Relaxed crystal structures

Pd6Ag2S (Fm-3m), relaxed in r2SCAN:
{"group": "Fm-3m", "cell": {"a": 8.327}, "sites": [["Pd", "24e", 0.2658, 0, 0], ["Ag", "8c", 0.25, 0.25, 0.25], ["S", "4a", 0, 0, 0]]}

Ho2Pd6Be (Fm-3m), relaxed in r2SCAN:
{"group": "Fm-3m", "cell": {"a": 8.339}, "sites": [["Ho", "8c", 0.25, 0.25, 0.25], ["Pd", "24e", 0.2616, 0, 0], ["Be", "4a", 0, 0, 0]]}

Pd6Cd2H (Fm-3m), relaxed in r2SCAN:
{"group": "Fm-3m", "cell": {"a": 8.026}, "sites": [["Pd", "24e", 0.2515, 0, 0], ["Cd", "8c", 0.25, 0.25, 0.25], ["H", "4a", 0, 0, 0]]}

Na2Pd6P (Fm-3m), relaxed in r2SCAN:
{"group": "Fm-3m", "cell": {"a": 8.387}, "sites": [["Na", "8c", 0.25, 0.25, 0.25], ["Pd", "24e", 0.2664, 0, 0], ["P", "4a", 0, 0, 0]]}

La2Pd6H (Fm-3m), relaxed in r2SCAN:
{"group": "Fm-3m", "cell": {"a": 8.444}, "sites": [["La", "8c", 0.25, 0.25, 0.25], ["Pd", "24e", 0.2508, 0, 0], ["H", "4a", 0, 0, 0]]}

Pd6Ag2P (Fm-3m), relaxed in r2SCAN:
{"group": "Fm-3m", "cell": {"a": 8.313}, "sites": [["Pd", "24e", 0.2649, 0, 0], ["Ag", "8c", 0.25, 0.25, 0.25], ["P", "4a", 0, 0, 0]]}
